Relaxed structures: amorphous SiO2/HfO2 with an oxide layer of 50% Ac and 50% Pm

Each slab has the added oxide between SiO2 below and HfO2 above. Learned potentials melted, quenched and relaxed it. DFT then relaxed only its middle, for up to 12 steps.

A slab (Ac4Hf24O108Pm4Si24), relaxed in r2SCAN:
164
Lattice="10.5 0 0 0 10.5 0 0 0 30" pbc="T T F"
O 2.17 0.05 5.397
O 4.675 0.869 5.422
O 9.89 1.242 5.356
O 7.197 1.579 5.599
O 4.207 8.718 5.759
O 5.341 3.475 5.878
Si 0.76 0.581 6.05
Si 3.661 10.243 6.027
Si 5.706 1.906 6.142
O 4.379 6.017 6.136
O 2.787 3.875 6.239
Si 8.631 1.666 6.35
Si 4.265 4.461 6.591
Si 4.683 7.5 6.749
O 0.191 9.733 6.756
O 8.65 3.185 6.939
O 0.354 4.46 6.907
O 1.183 1.843 6.975
O 6.298 7.531 7.011
Si 1.56 3.396 7.186
O 8.454 5.859 7.314
Si 9.352 4.511 7.543
O 8.646 0.603 7.592
O 3.704 10.429 7.652
O 5.608 1.663 7.759
Si 7.62 7.162 7.898
O 8.622 8.437 7.895
Si 9.533 9.768 7.899
O 3.813 7.754 8.105
O 4.452 4.374 8.216
Si 4.726 0.668 8.682
O 2.054 3.38 8.732
O 9.582 4.357 9.139
Si 3.595 3.391 9.271
O 1.861 8.898 9.446
O 10.078 9.949 9.421
O 7.347 6.848 9.486
Si 3.091 7.862 9.549
O 5.594 10.154 9.52
O 3.995 1.84 9.574
O 2.545 6.421 10.061
O 10.202 6.553 10.435
Si 0.819 9.675 10.409
Si 9.96 4.945 10.532
O 3.537 4.107 10.735
O 4.028 8.474 10.71
Si 5.308 9.438 10.943
O 0.921 4.514 11.102
Si 2.401 5.208 11.119
Si 7.278 7.152 11.101
O 1.397 0.445 11.201
O 6.539 8.531 11.296
O 8.772 4.579 11.564
O 0.474 8.704 11.708
O 6.544 5.917 11.821
Si 10.141 7.336 11.858
O 8.574 7.499 12.046
O 5.236 0.049 12.089
O 9.838 2.003 12.059
O 6.252 3.331 12.198
Si 0.753 1.371 12.431
Si 7.241 4.531 12.369
O 2.729 5.649 12.649
O 1.742 2.588 12.803
O 0.312 6.534 13.114
Ac 4.086 2.944 13.358
Pm 10.062 3.676 13.511
Si 4.771 10.141 13.619
O 4.335 8.605 13.694
O 0.489 0.537 13.844
O 3.468 0.561 13.777
O 7.897 4.655 13.85
Si 1.699 6 13.913
Pm 1.944 9.359 14.244
O 5.946 0.025 14.672
O 1.331 4.661 14.672
O 5.108 4.639 14.933
O 2.292 7.12 14.865
Ac 4.949 7.05 15.51
O 9.363 3.037 15.558
O 3.726 2.393 15.868
Hf 7.877 4.687 15.918
O 7.226 6.61 15.869
Pm 10.017 0.811 16.049
O 0.347 9.014 16.017
O 8.104 10.169 16.128
O 3.196 9.748 16.179
Si 6.518 10.381 16.197
O 9.462 5.593 16.632
Hf 4.64 3.924 16.743
Pm 8.876 7.876 16.937
O 6.009 8.997 16.927
O 3.371 5.396 17.006
O 5.965 1.12 17.096
O 1.413 1.714 17.144
Hf 3.353 0.902 17.202
O 6.579 3.981 17.243
Ac 0.918 4.317 17.214
Ac 2.075 8.05 17.573
O 4.195 2.659 18.534
O 0.034 7.153 18.463
O 9.782 2.863 18.582
O 4.625 7.314 18.594
O 9.833 10.495 18.557
O 2.092 10.372 18.669
O 4.527 10.38 18.815
Hf 5.925 8.829 18.994
Hf 5.969 1.696 19.15
O 7.877 8.356 19.072
Hf 0.774 1.434 19.185
O 1.678 3.295 19.378
O 2.126 5.886 19.655
O 6.958 0.087 19.809
O 7.138 3.053 19.902
Hf 8.843 9.917 20.137
Hf 8.987 3.284 20.323
Hf 3.778 6.713 20.334
Hf 0.453 6.778 20.309
O 2.273 8.28 20.324
Hf 3.317 3.106 20.415
Hf 3.22 10.114 20.417
O 2.149 1.301 20.753
O 9.801 1.423 20.8
O 4.728 1.547 20.831
O 4.444 4.857 20.82
O 9.984 5.03 20.795
O 4.856 8.564 20.844
O 10.069 8.512 20.909
O 3.473 3.204 22.515
O 8.724 3.198 22.511
O 3.466 6.714 22.519
O 8.718 6.708 22.512
O 3.464 10.211 22.516
O 8.715 10.209 22.51
O 0.752 3.206 22.703
O 6.001 3.206 22.703
O 0.744 6.708 22.71
O 5.993 6.709 22.713
O 0.742 10.209 22.71
O 5.992 10.207 22.712
Hf 4.88 1.458 22.999
Hf 10.13 1.458 22.996
Hf 4.884 4.955 23
Hf 10.135 4.954 22.994
Hf 4.878 8.46 23.004
Hf 10.129 8.459 22.996
Hf 2.217 3.206 24.098
Hf 7.469 3.203 24.095
Hf 2.215 6.708 24.101
Hf 7.468 6.706 24.097
Hf 2.213 10.209 24.1
Hf 7.465 10.207 24.096
O 1.066 1.461 24.525
O 3.508 1.458 24.473
O 6.318 1.459 24.524
O 8.758 1.453 24.469
O 1.071 4.955 24.524
O 3.512 4.957 24.469
O 6.324 4.954 24.524
O 8.763 4.952 24.463
O 1.066 8.459 24.524
O 3.507 8.463 24.476
O 6.319 8.457 24.527
O 8.759 8.458 24.467

A slab (Ac4Hf24O108Pm4Si24), relaxed in r2SCAN:
164
Lattice="10.5 0 0 0 10.5 0 0 0 30" pbc="T T F"
O 2.688 8.373 5.404
O 5.634 8.903 5.444
O 8.114 7.74 5.501
O 8.917 5.226 5.736
O 0.233 7.231 5.726
O 9.83 2.774 5.949
O 2.514 5.866 6.074
Si 4.132 8.754 6.106
O 1.936 1.716 6.224
O 7.098 3.295 6.153
Si 9.237 6.753 6.164
Si 7.04 8.724 6.248
Si 1.753 7.309 6.251
O 4.581 2.198 6.414
Si 8.638 3.799 6.449
O 4.945 4.82 6.394
O 7.721 10.191 6.467
O 3.812 10.216 6.714
O 10.269 0.332 6.82
Si 0.407 1.832 6.776
Si 5.612 3.394 6.818
Si 3.354 1.25 6.925
Si 3.883 5.871 6.969
O 4.424 7.41 6.994
Si 8.854 0.055 7.58
O 9.16 6.843 7.787
O 6.888 8.104 7.77
O 1.863 7.658 7.871
O 8.757 3.938 8.076
O 0.353 2.418 8.314
O 8.46 1.379 8.43
O 5.71 3.415 8.422
O 3.043 1.366 8.494
O 3.432 5.638 8.524
Si 8.254 7.881 8.641
O 9.001 9.326 8.624
Si 9.342 2.672 8.908
Si 2.546 6.866 9.149
Si 5.651 3.193 10.043
Si 3.001 1.638 10.054
O 1.34 6.323 10.078
O 8.343 7.407 10.16
O 3.383 7.826 10.159
O 6.59 1.921 10.529
O 4.115 2.789 10.496
O 9.511 2.829 10.488
O 3.495 0.226 10.644
O 1.664 2.198 10.77
O 5.955 4.56 10.902
O 7.162 9.69 11.006
O 6.19 7.269 11.331
Si 7.556 8.138 11.423
Si 0.291 2.748 11.518
Si 6.816 0.672 11.587
Si 3.284 7.53 11.766
Si 5.648 5.865 11.885
Pm 0.029 6.363 11.921
O 4.029 6.054 11.994
O 0.532 4.165 12.169
Si 3.917 10.398 12.174
O 5.407 0.585 12.43
O 4.068 8.821 12.386
O 1.915 7.421 12.615
O 8.561 7.869 12.623
O 7.893 0.993 12.738
O 10.449 1.665 12.661
Pm 3.525 3.136 13.042
O 2.949 0.733 13.116
O 6.202 5.779 13.385
Si 9.3 1.049 13.64
O 5.848 3.34 13.764
O 9.782 10.154 14.213
O 10.337 6.268 14.343
O 2.402 4.42 14.381
Si 6.149 4.694 14.629
O 8.869 2.071 14.798
Pm 6.223 1.328 14.912
Pm 2.044 6.846 15.03
O 6.621 8.959 14.963
O 3.857 2.256 15.094
Ac 8.919 8.135 15.142
O 3.847 8.22 15.157
O 7.535 5.003 15.438
Ac 2.405 0.145 15.494
Ac 9.953 4.036 15.715
O 4.891 4.901 15.691
Si 5.202 8.848 15.788
O 4.801 10.426 15.991
Hf 3.091 3.756 16.142
O 1.03 8.688 16.302
O 1.53 2.308 16.476
O 1.591 5.247 16.611
O 6.33 2.561 16.675
O 5.526 8.153 17.246
Ac 6.574 5.349 17.826
O 2.657 0.085 18.179
O 7.975 0.127 18.231
O 0.182 0.293 18.233
O 8.265 3.561 18.171
O 2.96 3.72 18.238
O 10.476 7.056 18.195
O 7.846 7.47 18.244
O 2.551 7.264 18.328
Hf 1.139 8.871 18.341
Hf 6.877 1.947 18.433
O 0.297 3.735 18.356
Hf 1.365 1.941 18.552
Hf 1.278 5.55 18.628
Hf 6.621 9.125 18.689
O 5.497 0.476 18.885
O 5.662 3.229 19.33
O 4.895 5.705 19.492
Hf 3.807 0.052 19.827
Hf 9.314 0.231 19.837
Hf 9.11 7.151 19.823
Hf 9.297 3.731 19.889
Hf 3.985 3.896 19.929
Hf 3.758 7.254 19.908
O 5.037 8.776 19.938
O 10.287 8.913 19.909
O 10.484 1.956 20.107
O 10.366 5.484 20.138
O 2.832 1.936 20.196
O 7.93 1.917 20.307
O 7.855 5.441 20.263
O 2.522 5.466 20.344
O 2.479 8.991 20.302
O 7.794 8.987 20.365
O 3.731 0.202 21.989
O 8.981 0.204 21.988
O 3.727 3.712 21.986
O 8.978 3.704 21.988
O 3.733 7.204 21.986
O 8.982 7.207 21.985
O 1.205 0.206 22.183
O 6.455 0.204 22.18
O 1.202 3.705 22.183
O 6.452 3.705 22.182
O 1.208 7.207 22.177
O 6.457 7.207 22.185
Hf 2.318 1.956 22.472
Hf 7.569 1.956 22.472
Hf 2.32 5.456 22.47
Hf 7.569 5.455 22.471
Hf 2.324 8.956 22.472
Hf 7.573 8.956 22.473
Hf 4.989 0.203 23.57
Hf 10.236 0.203 23.571
Hf 4.981 3.705 23.569
Hf 10.232 3.704 23.572
Hf 4.986 7.205 23.572
Hf 10.239 7.205 23.567
O 3.692 1.961 23.941
O 8.941 1.956 23.945
O 3.689 5.458 23.946
O 8.942 5.458 23.942
O 3.697 8.954 23.946
O 8.947 8.957 23.945
O 0.881 1.954 23.999
O 6.132 1.954 23.995
O 0.882 5.456 23.993
O 6.131 5.454 23.996
O 0.888 8.954 23.995
O 6.138 8.957 23.997

A slab (Ac4Hf24O108Pm4Si24), relaxed in r2SCAN:
164
Lattice="10.5 0 0 0 10.5 0 0 0 30" pbc="T T F"
O 8.064 9.692 5.323
O 6.904 7.275 5.565
O 8.141 2.042 5.765
O 1.685 6.778 5.834
O 9.667 7.594 5.839
O 1.143 9.414 5.828
O 4.306 6.373 5.961
Si 8.178 8.204 6.029
O 1.596 1.596 6.142
O 2.412 4.269 6.202
Si 8.206 0.493 6.318
Si 0.683 7.931 6.362
O 10.346 3.455 6.517
Si 2.838 5.842 6.488
Si 5.647 7.048 6.617
Si 0.858 0.258 6.71
O 9.749 0.4 6.832
Si 1.409 3.101 6.775
Si 8.802 3.103 6.841
O 8.108 4.556 7.016
O 5.395 8.51 7.346
O 6.993 0.261 7.413
O 7.948 8.412 7.649
O 6.148 6.028 7.765
O 0.767 7.976 7.993
O 2.857 6.079 8.082
Si 6.639 9.309 8.082
O 8.52 2.298 8.238
O 1.36 10.481 8.233
Si 7.375 5.182 8.334
O 1.627 2.932 8.362
O 4.266 3.147 8.86
Si 0.899 9.18 9.084
O 6.852 3.969 9.267
O 8.402 5.924 9.312
Si 2.739 3.037 9.486
Si 3.221 5.772 9.643
O 6.484 9.464 9.675
Si 8.58 2.319 9.887
Si 5.324 3.897 9.874
O 4.8 5.444 9.935
O 10.079 9.358 9.954
O 2.396 4.481 10.139
O 2.075 9.137 10.19
O 9.835 1.416 10.411
O 7.244 1.482 10.439
O 2.816 1.979 10.7
O 8.826 3.703 10.731
O 2.908 6.878 10.718
Si 8.53 5.349 10.86
Si 6.956 10.417 10.918
Si 9.938 10.462 11.149
O 5.098 3.193 11.329
O 9.94 6.007 11.349
Si 2.474 8.244 11.469
O 8.416 10.057 11.592
O 7.31 5.779 11.772
Si 3.732 2.489 11.961
O 6.117 10.18 12.225
O 1.117 7.848 12.346
O 3.597 8.714 12.442
O 0.236 10.478 12.518
Si 0.183 6.554 12.642
Ac 5.652 7.507 12.638
O 2.873 3.561 12.793
O 4.116 1.264 12.894
O 1.075 5.311 13.225
Pm 7.904 1.255 13.449
Si 2.586 4.829 13.729
O 3.728 5.943 13.738
O 9.772 7.022 13.892
Pm 0.184 9.115 14.44
Si 4.475 1.179 14.472
O 8.185 3.238 14.641
O 6.094 0.977 14.776
O 8.859 10.394 14.845
O 4.281 2.725 15.025
O 5.956 7.737 14.958
Pm 9.948 4.682 15.096
O 3.615 0.024 15.193
O 2.14 4.451 15.284
O 1.504 7.756 16.029
Ac 3.914 6.914 16.095
Pm 6.438 3.03 16.174
Ac 7.15 9.384 16.34
O 1.942 1.594 16.661
Hf 3.043 3.241 16.689
O 10.164 3.566 16.946
O 9.931 6.113 16.878
O 9.83 8.777 16.868
O 4.646 4.588 17.121
Hf 3.288 0.105 17.226
Si 0.315 7.5 17.157
O 4.627 8.994 17.249
O 4.511 1.753 17.296
O 7.268 1.321 17.357
Ac 10.14 1.193 17.727
O 1.71 10.028 18.346
O 1.972 3.904 18.382
O 6.694 3.486 18.643
Hf 0.005 4.77 18.557
O 0.985 6.868 18.555
O 3.822 6.767 18.671
O 6.338 6.787 18.787
Hf 5.782 1.438 18.897
O 6.625 9.93 18.85
Hf 5.093 4.99 19.155
Hf 5.056 8.473 19.228
O 4.127 0.105 19.288
O 9.701 3.057 19.429
O 4.365 2.954 19.613
O 8.854 5.321 19.677
O 9.465 0.493 19.785
O 8.877 8.281 19.989
Hf 7.953 3.449 20.244
Hf 2.336 6.806 20.209
Hf 2.552 3.404 20.325
Hf 7.697 6.806 20.312
Hf 2.282 10.1 20.281
Hf 8.006 9.996 20.378
O 3.593 8.459 20.545
O 1.128 5.016 20.645
O 3.668 5.173 20.569
O 1.69 1.546 20.676
O 6.832 1.576 20.661
O 6.503 4.976 20.79
O 1.165 8.494 20.823
O 6.372 8.43 20.866
O 2.426 3.266 22.43
O 7.682 3.263 22.438
O 2.431 6.762 22.43
O 7.681 6.756 22.435
O 2.426 10.259 22.429
O 7.676 10.265 22.437
O 5.152 3.262 22.623
O 10.402 3.266 22.634
O 5.154 6.762 22.632
O 10.403 6.766 22.627
O 5.15 10.265 22.632
O 10.396 10.262 22.622
Hf 1.012 1.512 22.91
Hf 6.267 1.514 22.921
Hf 1.017 5.016 22.915
Hf 6.268 5.011 22.918
Hf 1.016 8.516 22.912
Hf 6.264 8.513 22.918
Hf 3.679 3.262 24.014
Hf 8.93 3.263 24.025
Hf 3.678 6.761 24.018
Hf 8.932 6.762 24.02
Hf 3.675 10.262 24.017
Hf 8.93 10.261 24.019
O 2.379 1.512 24.383
O 4.821 1.517 24.442
O 7.632 1.516 24.397
O 10.074 1.508 24.438
O 2.381 5.017 24.393
O 4.823 5.008 24.437
O 7.633 5.012 24.396
O 10.076 5.017 24.443
O 2.383 8.514 24.387
O 4.824 8.511 24.442
O 7.635 8.512 24.388
O 10.077 8.515 24.44

A slab (Ac4Hf24O108Pm4Si24), relaxed in r2SCAN:
164
Lattice="10.5 0 0 0 10.5 0 0 0 30" pbc="T T F"
O 3.106 8.949 5.318
O 0.48 10.253 5.347
O 5.95 8.423 5.469
O 4.925 0.256 5.799
O 8.492 9.428 5.906
O 8.967 1.576 6.047
Si 4.584 9.181 5.996
Si 1.683 9.349 6.041
O 7.892 6.78 6.144
Si 9.61 0.079 6.225
Si 7.364 8.308 6.313
O 0.907 7.991 6.434
O 6.48 2.259 6.562
O 8.209 4.13 6.737
O 10.202 5.732 6.857
Si 5.309 1.259 7.003
Si 8.014 2.541 6.969
Si 8.597 5.654 7.088
O 3.987 2.076 7.371
O 2.145 10.183 7.353
Si 0.682 6.831 7.513
O 4.511 8.769 7.59
O 10.131 0.107 7.783
O 2.105 6.207 7.884
O 7.072 8.589 7.897
Si 1.116 0.447 8.346
O 5.833 0.377 8.265
O 1.533 2.036 8.331
O 8.243 2.182 8.541
Si 5.747 9.278 8.535
Si 3.064 2.583 8.569
O 3.358 4.165 8.637
O 8.265 6.064 8.638
O 0.012 7.313 8.917
Si 2.675 5.5 9.204
Si 9.194 6.798 9.741
O 3.705 1.949 9.938
O 5.441 8.542 9.908
O 1.225 10.454 9.867
Si 8.005 1.639 10.052
O 3.346 6.735 10.098
O 7.721 10.494 10.115
O 1.617 4.905 10.326
O 8.656 8.146 10.409
O 9.446 1.717 10.885
O 6.918 2.442 10.858
O 9.359 5.733 10.916
Si 8.053 9.355 11.223
O 5.295 0.124 11.306
Si 4.213 1.306 11.315
Si 5.389 9.031 11.421
Si 1.646 10.256 11.387
Si 2.925 7.435 11.526
O 1.792 8.635 11.566
O 2.971 0.46 11.896
Si 1.687 4.854 11.96
O 6.802 8.759 12.114
O 4.237 8.187 12.193
Si 9.614 1.054 12.349
O 8.926 10.045 12.386
O 0.642 0.438 12.478
O 4.724 2.288 12.478
O 2.639 3.669 12.457
O 2.367 6.266 12.466
Si 9.495 5.679 12.557
O 0.285 4.649 12.692
Pm 6.992 3.281 13
O 9.905 7.107 13.117
O 8.241 5.046 13.292
Si 3.883 3.338 13.442
O 9.05 1.911 13.556
O 4.97 4.499 13.694
Ac 0.212 8.854 14.271
O 3.477 2.675 14.832
O 2.303 8.189 15.08
O 6.752 2.766 15.168
Ac 4.604 8.633 15.315
O 7.636 7.575 15.55
O 8.989 9.967 15.759
Ac 8.75 2.085 16.131
Pm 5.257 4.396 16.051
O 4.3 6.508 16.101
Si 7.848 8.982 16.32
O 0.529 1.154 16.391
O 10.424 7.541 16.442
Pm 2.066 6.458 16.577
Pm 2.57 1.802 16.713
O 6.55 9.847 16.688
Hf 8.801 6.351 16.815
O 10.328 4.916 16.948
O 3.582 10.2 16.862
O 7.369 4.832 17.096
O 3.22 4.112 17.218
O 8.3 8.411 17.848
Ac 0.137 9.698 17.948
O 2.163 8.253 18.409
O 8.49 0.62 18.578
O 5.414 3.293 18.688
O 5.278 8.461 18.682
O 2.054 0.574 18.772
O 5.29 0.562 18.847
O 8.83 6.013 18.832
Hf 0.073 4.641 18.934
O 5.295 5.737 18.935
O 1.867 5.762 18.851
Hf 3.624 9.71 18.857
Hf 6.864 9.784 18.88
O 9.003 3.334 19.081
Hf 3.627 4.487 19.144
O 1.391 3.182 19.165
Hf 7.051 4.508 19.152
O 0.025 8.275 20.156
Hf 8.662 1.713 20.287
Hf 5.322 1.904 20.321
Hf 1.867 7.238 20.267
Hf 5.297 7.201 20.316
Hf 1.926 1.704 20.384
Hf 8.858 7.224 20.446
O 7.179 8.336 20.352
O 3.593 3.007 20.501
O 7.044 3.012 20.588
O 3.554 8.332 20.55
O 0.023 0.911 20.733
O 3.603 0.492 20.808
O 7.045 0.469 20.761
O 0.026 5.7 20.785
O 3.538 5.82 20.809
O 7.106 5.793 20.802
O 1.81 1.701 22.456
O 5.311 1.701 22.46
O 8.811 1.702 22.46
O 5.311 6.949 22.463
O 1.812 6.953 22.465
O 8.815 6.953 22.462
O 1.815 4.426 22.655
O 5.314 4.422 22.656
O 8.815 4.426 22.66
O 1.815 9.674 22.658
O 5.315 9.672 22.654
O 8.813 9.674 22.656
Hf 0.063 0.289 22.941
Hf 3.565 0.287 22.94
Hf 7.065 0.288 22.943
Hf 0.064 5.541 22.947
Hf 3.565 5.539 22.945
Hf 7.064 5.538 22.945
Hf 1.814 2.95 24.042
Hf 5.313 2.95 24.046
Hf 8.814 2.95 24.046
Hf 5.314 8.201 24.046
Hf 8.813 8.202 24.047
Hf 1.813 8.203 24.05
O 0.063 1.655 24.413
O 3.563 1.655 24.411
O 7.064 1.654 24.417
O 0.063 6.907 24.421
O 3.565 6.905 24.418
O 7.064 6.906 24.416
O 0.067 4.096 24.47
O 3.564 4.096 24.47
O 7.062 4.096 24.472
O 0.063 9.349 24.47
O 3.565 9.348 24.471
O 7.062 9.347 24.471

A slab (Ac4Hf24O108Pm4Si24), relaxed in r2SCAN:
164
Lattice="10.5 0 0 0 10.5 0 0 0 30" pbc="T T F"
O 5.563 3.87 5.375
O 8.309 4.967 5.389
O 2.836 3.386 5.609
O 0.028 6.51 5.648
O 0.514 9.245 5.764
O 0.252 3.848 5.872
O 1.137 1.319 6.067
Si 7.028 4.199 6.077
Si 9.777 5.136 6.111
O 6.629 0.207 6.269
O 9.182 0.542 6.288
O 7.637 2.713 6.285
Si 1.472 2.885 6.345
Si 4.324 3.213 6.251
O 4.456 1.588 6.38
O 4.326 9.26 6.428
Si 0.607 7.782 6.479
Si 0.201 0.11 6.6
Si 5.103 0.162 6.821
Si 7.81 1.194 6.785
O 2.194 7.564 6.797
O 6.644 5.121 7.372
Si 3.623 8.075 7.367
O 4.559 6.758 7.581
O 4.365 4.037 7.673
O 9.522 5.233 7.698
O 10.154 7.907 7.802
O 1.792 2.909 7.937
Si 5.218 5.362 8.14
O 0.399 10.289 8.221
O 5.194 0.178 8.429
O 7.838 1.337 8.386
O 3.38 8.829 8.793
Si 10.381 8.952 9.034
Si 9.584 5.088 9.32
Si 1.774 3.389 9.492
O 8.775 9.418 9.488
Si 4.598 9.636 9.514
O 0.363 4.143 9.748
Si 8.09 0.431 9.779
O 8.18 4.398 9.758
O 5.319 5.483 9.766
O 2.965 4.405 9.97
O 9.531 6.551 9.997
O 5.664 8.625 10.157
O 0.822 8.707 10.289
O 2.04 2.057 10.367
Pm 7.388 6.864 10.501
O 3.901 0.052 10.663
O 6.774 0.739 10.653
O 9.209 0.998 10.918
Si 4.176 4.906 10.917
Pm 7.214 3.182 11.307
Si 2.845 1.098 11.391
O 5.065 3.857 11.741
O 3.613 6.107 11.838
Si 1.056 9.16 11.826
O 1.738 0.089 11.982
O 7.622 5.286 12.264
Si 9.233 0.334 12.444
O 1.927 8.019 12.533
O 10.123 9.449 12.54
Ac 5.625 9.717 12.53
O 3.662 1.747 12.572
O 6.993 7.665 12.604
Si 3.102 7.046 13.079
O 7.879 10.336 13.136
O 9.699 1.581 13.402
Si 7.36 6.331 13.483
O 7.248 2.679 13.607
O 4.379 7.779 13.751
Pm 4.948 2.705 14.126
Si 8.581 2.223 14.417
O 2.549 6.268 14.39
O 6.234 5.777 14.539
O 8.605 6.713 14.464
O 5.008 0.307 14.558
O 9.279 3.515 15.145
O 4.207 4.374 15.412
Ac 8.626 9.208 15.405
O 8.207 1.233 15.647
Hf 4.43 6.449 15.564
O 0.363 9.926 15.972
Pm 1.149 6.737 16.215
Hf 4.49 10.224 16.328
O 3.612 8.392 16.419
O 2.746 0.786 16.506
O 0.516 2.063 16.562
Ac 7.91 5.6 16.57
O 5.317 1.918 16.695
Si 9.967 3.28 16.667
O 6.215 7.344 16.718
Si 1.145 0.537 16.806
O 0.165 4.718 16.914
O 9.521 7.399 16.906
O 6.597 10.038 16.85
O 3.148 6.073 17.163
Hf 7.055 1.476 17.399
Ac 3.329 3.325 17.479
O 8.585 3.104 17.587
O 1.339 7.969 18.184
O 1.04 0.289 18.416
O 8.467 9.412 18.449
O 4.745 9.517 18.409
O 5.161 4.315 18.458
Hf 6.579 8.349 18.46
Hf 3.317 7.842 18.603
Hf 9.963 7.965 18.878
O 7.953 6.742 18.994
O 1.356 3.143 19.15
O 6.758 1.06 19.333
O 5.193 7.079 19.288
O 2.823 6.221 19.739
O 3.381 1.35 19.795
O 10.34 6.261 19.855
Hf 1.297 1.357 20.035
Hf 4.795 5.239 20.09
Hf 4.73 0.016 20.176
Hf 8.431 0.029 20.2
Hf 1.377 4.888 20.206
O 9.829 1.358 20.309
Hf 8.502 5.201 20.283
O 3.333 9.078 20.488
O 6.702 4.394 20.637
O 9.892 9.071 20.604
O 6.619 9.261 20.559
O 3.213 4.007 20.727
O 10 3.993 20.734
O 1.374 5.22 22.284
O 4.873 5.219 22.284
O 8.376 5.224 22.29
O 1.365 10.47 22.27
O 4.87 10.467 22.27
O 8.368 10.471 22.271
O 1.369 2.693 22.475
O 4.872 2.692 22.472
O 8.371 2.696 22.479
O 1.374 7.94 22.467
O 4.872 7.938 22.468
O 8.373 7.943 22.476
Hf 3.121 3.808 22.764
Hf 6.621 3.81 22.769
Hf 10.122 3.811 22.771
Hf 3.122 9.056 22.75
Hf 6.621 9.056 22.754
Hf 10.123 9.058 22.752
Hf 1.368 1.218 23.858
Hf 4.87 1.218 23.857
Hf 8.369 1.218 23.86
Hf 1.375 6.473 23.865
Hf 4.872 6.472 23.866
Hf 8.375 6.475 23.872
O 3.125 5.176 24.239
O 6.623 5.177 24.244
O 10.13 5.177 24.247
O 3.12 10.425 24.222
O 6.618 10.423 24.227
O 10.117 10.423 24.227
O 3.119 2.366 24.288
O 6.618 2.365 24.291
O 10.119 2.365 24.293
O 3.123 7.622 24.286
O 6.621 7.62 24.288
O 10.127 7.621 24.286

A slab (Ac4Hf24O108Pm4Si24), relaxed in r2SCAN:
164
Lattice="10.5 0 0 0 10.5 0 0 0 30" pbc="T T F"
O 8.124 0.929 5.444
O 9.106 3.44 5.645
O 7.974 6.078 5.588
O 0.269 1.223 5.716
O 7.489 8.835 5.662
O 5.513 0.102 5.758
Si 9.298 1.867 6.082
Si 7.098 10.354 6.106
O 2.879 0.58 6.257
O 4.642 2.486 6.349
Si 7.268 7.373 6.342
Si 8.251 4.642 6.367
O 5.643 7.14 6.382
O 1.047 9.253 6.521
Si 1.318 0.357 6.637
Si 4.408 0.924 6.641
O 6.774 4.021 6.567
O 4.247 4.987 6.604
O 2.831 7.26 6.7
Si 5.257 3.793 7.036
Si 4.265 6.544 7.024
Si 1.547 7.996 7.427
O 7.22 0.104 7.718
O 9.171 1.807 7.703
O 0.276 7.023 7.71
O 9.016 5.047 7.756
O 8.074 7.434 7.775
O 4.71 0.629 8.231
O 1.049 0.831 8.174
Si 9.333 6.546 8.33
O 5.75 8.758 8.534
O 5.366 3.629 8.648
O 4.401 6.579 8.646
O 2.059 8.61 8.835
Si 6.03 10.327 8.772
Si 10.263 1.562 8.855
O 2.837 3.448 9.208
O 0.196 2.998 9.48
Si 5.008 7.759 9.577
Si 4.341 3.551 9.889
O 9.576 6.481 9.921
O 9.899 0.682 10.171
O 6.287 0.146 10.299
Si 1.553 3.503 10.274
Si 2.3 8.652 10.403
O 3.913 8.519 10.536
O 6.019 7.019 10.569
O 0.96 4.949 10.736
O 4.755 2.286 10.89
O 4.44 4.848 10.858
O 7.434 2.394 10.98
O 1.67 9.996 11.027
Si 0.291 6.409 11.086
O 1.598 7.36 11.072
Si 6.196 1.472 11.232
Pm 8.795 4.112 11.294
Si 0.056 10.26 11.355
O 9.736 8.927 11.541
O 1.952 2.665 11.558
Si 5.502 5.869 11.6
O 6.833 5.055 12.007
O 9.956 6.281 12.429
O 5.868 0.919 12.741
O 0.134 0.518 12.838
O 4.853 6.431 12.945
Pm 3.366 2.088 13.187
O 8.946 3.767 13.395
O 7.245 9.159 13.509
Pm 9.254 8.1 13.618
Si 6.055 10.155 13.845
O 1.233 8.743 13.881
O 4.541 9.618 14.073
Si 0.85 10.276 14.157
Pm 3.28 7.524 14.307
O 2.392 3.75 14.353
Ac 6.58 4.825 14.42
O 2.028 0.797 14.623
O 5.102 2.536 14.86
Ac 10.278 2.858 15.01
O 10.106 10.297 15.244
O 6.405 0.386 15.346
O 8.261 6.528 15.258
O 4.408 5.311 15.418
O 7.684 2.844 15.55
Si 2.952 4.612 15.642
Si 6.367 1.988 15.757
O 2.037 5.983 15.844
O 3.251 8.647 16.246
Ac 3.862 0.359 16.504
O 2.806 3.494 16.875
O 9.855 4.443 16.852
O 10.159 7.994 16.898
Hf 9.092 6.33 17.003
O 9.951 1.619 17.313
O 5.922 2.022 17.337
Hf 9.789 10.045 17.271
Ac 2.113 7.507 17.822
O 7.624 6.953 18.241
O 0.979 9.91 18.327
O 8.096 9.843 18.416
O 4.917 9.709 18.454
Hf 9.838 3.23 18.562
O 7.976 4.427 18.602
O 4.631 6.978 18.597
O 1.098 4.571 18.683
Hf 2.699 3.264 18.873
O 4.608 4.118 18.903
O 3.319 1.335 19.04
Hf 6.445 3.078 19.044
Hf 6.19 8.144 18.966
O 8.35 2.091 19.446
O 0.911 2.175 19.564
O 9.843 6.67 19.659
Hf 4.533 0.171 20.147
Hf 1.114 0.292 20.139
Hf 7.935 0.319 20.183
O 6.054 1.512 20.223
Hf 4.489 5.713 20.201
Hf 8.056 5.728 20.185
O 2.605 6.679 20.157
Hf 0.903 5.625 20.345
O 6.315 6.848 20.522
O 6.322 9.484 20.638
O 9.802 10.05 20.642
O 2.784 4.208 20.725
O 6.389 4.327 20.712
O 9.706 4.314 20.701
O 2.767 9.738 20.702
O 4.533 0.267 22.348
O 1.033 0.26 22.352
O 8.033 0.267 22.35
O 1.037 5.51 22.355
O 4.534 5.519 22.353
O 8.033 5.52 22.356
O 1.036 2.984 22.546
O 4.534 2.992 22.549
O 8.037 2.993 22.544
O 1.034 8.234 22.537
O 8.033 8.241 22.549
O 4.535 8.241 22.551
Hf 2.784 4.106 22.838
Hf 6.285 4.11 22.834
Hf 9.788 4.108 22.837
Hf 2.783 9.354 22.83
Hf 6.284 9.358 22.836
Hf 9.785 9.356 22.831
Hf 1.034 1.517 23.937
Hf 4.533 1.519 23.934
Hf 8.034 1.523 23.933
Hf 1.034 6.771 23.935
Hf 4.533 6.769 23.939
Hf 8.034 6.773 23.94
O 2.783 0.224 24.302
O 6.281 0.229 24.305
O 9.783 0.227 24.304
O 2.787 5.477 24.31
O 6.282 5.479 24.308
O 9.784 5.479 24.308
O 2.782 2.666 24.366
O 6.287 2.67 24.358
O 9.784 2.669 24.363
O 2.779 7.919 24.361
O 6.284 7.921 24.367
O 9.788 7.921 24.36
